Relaxed crystal structures

K2I3Br (C2/m), relaxed in r2SCAN+rVV10:
{"group": "C2/m", "cell": {"a": 7.977, "b": 5.181, "c": 12.381, "beta": 88.25}, "sites": [["K", "4i", 0.3413, 0, 0.1424], ["I", "4i", 0.6954, 0, 0.2972], ["I", "2d", 0.5, 0, 0.5], ["Br", "2a", 0, 0, 0]]}

Tl2I3Br (C2/m), relaxed in r2SCAN+rVV10:
{"group": "C2/m", "cell": {"a": 5.9, "b": 6.01, "c": 12.943, "beta": 103.09}, "sites": [["Tl", "4i", 0.5895, 0, 0.1477], ["I", "4i", 0.1467, 0, 0.2996], ["I", "2c", 0, 0, 0.5], ["Br", "2a", 0, 0, 0]]}

K2I3Br (C2/m), relaxed in r2SCAN+rVV10:
{"group": "C2/m", "cell": {"a": 6.406, "b": 5.906, "c": 13.307, "beta": 108.93}, "sites": [["K", "4i", 0.5127, 0, 0.1543], ["I", "4i", 0.0822, 0, 0.2967], ["I", "2c", 0, 0, 0.5], ["Br", "2a", 0, 0, 0]]}

Rb2I3Br (Cmcm), relaxed in r2SCAN+rVV10:
{"group": "Cmcm", "cell": {"a": 13.849, "b": 13.464, "c": 5.908}, "sites": [["Rb", "8g", 0.1363, 0.1189, 0.25], ["I", "4c", 0, 0.3788, 0.25], ["I", "8g", 0.2119, 0.3777, 0.25], ["Br", "4c", 0, 0.8981, 0.25]]}

Tl2I3Br (P21/m), relaxed in r2SCAN+rVV10:
{"group": "P2_1/m", "cell": {"a": 5.948, "b": 6.062, "c": 12.91, "beta": 102.73}, "sites": [["Tl", "2e", 0.3363, 0.25, 0.1639], ["Tl", "2e", 0.1618, 0.25, 0.8318], ["I", "2e", 0.7508, 0.25, 0.0042], ["I", "2e", 0.8909, 0.25, 0.3123], ["I", "2e", 0.7465, 0.25, 0.5083], ["Br", "2e", 0.6127, 0.25, 0.7039]]}

Cs2I3Br (C2/m), relaxed in r2SCAN+rVV10:
{"group": "C2/m", "cell": {"a": 6.334, "b": 6.529, "c": 13.32, "beta": 105.86}, "sites": [["Cs", "4i", 0.589, 0, 0.1594], ["I", "4i", 0.1792, 0, 0.3203], ["I", "2c", 0, 0, 0.5], ["Br", "2a", 0, 0, 0]]}

Tl2I3Br (I4mm), relaxed in r2SCAN:
{"group": "I4mm", "cell": {"a": 4.629, "c": 23.761}, "sites": [["Tl", "2a", 0, 0, 0], ["Tl", "2a", 0, 0, 0.3082], ["I", "2a", 0, 0, 0.4515], ["I", "2a", 0, 0, 0.5941], ["I", "2a", 0, 0, 0.7121], ["Br", "2a", 0, 0, 0.8422]]}

Tl2I3Br (I4mm), relaxed in r2SCAN+rVV10:
{"group": "I4mm", "cell": {"a": 4.527, "c": 23.449}, "sites": [["Tl", "2a", 0, 0, 0], ["Tl", "2a", 0, 0, 0.3026], ["I", "2a", 0, 0, 0.4474], ["I", "2a", 0, 0, 0.5902], ["I", "2a", 0, 0, 0.7098], ["Br", "2a", 0, 0, 0.841]]}

Tl2I3Br (P4/mmm), relaxed in r2SCAN+rVV10:
{"group": "P4/mmm", "cell": {"a": 4.536, "c": 23.353}, "sites": [["Tl", "2g", 0, 0, 0.3474], ["Tl", "2h", 0.5, 0.5, 0.1515], ["I", "2g", 0, 0, 0.0604], ["I", "2g", 0, 0, 0.2013], ["I", "2h", 0.5, 0.5, 0.4403], ["Br", "2h", 0.5, 0.5, 0.3063]]}

Tl2I3Br (P4/nmm), relaxed in r2SCAN+rVV10:
{"group": "P4/nmm", "origin": 2, "cell": {"a": 4.539, "c": 23.393}, "sites": [["Tl", "2c", 0.25, 0.25, 0.8921], ["Tl", "2c", 0.25, 0.25, 0.5871], ["I", "2c", 0.25, 0.25, 0.0553], ["I", "2c", 0.25, 0.25, 0.1955], ["I", "2c", 0.25, 0.25, 0.3154], ["Br", "2c", 0.25, 0.25, 0.45]]}
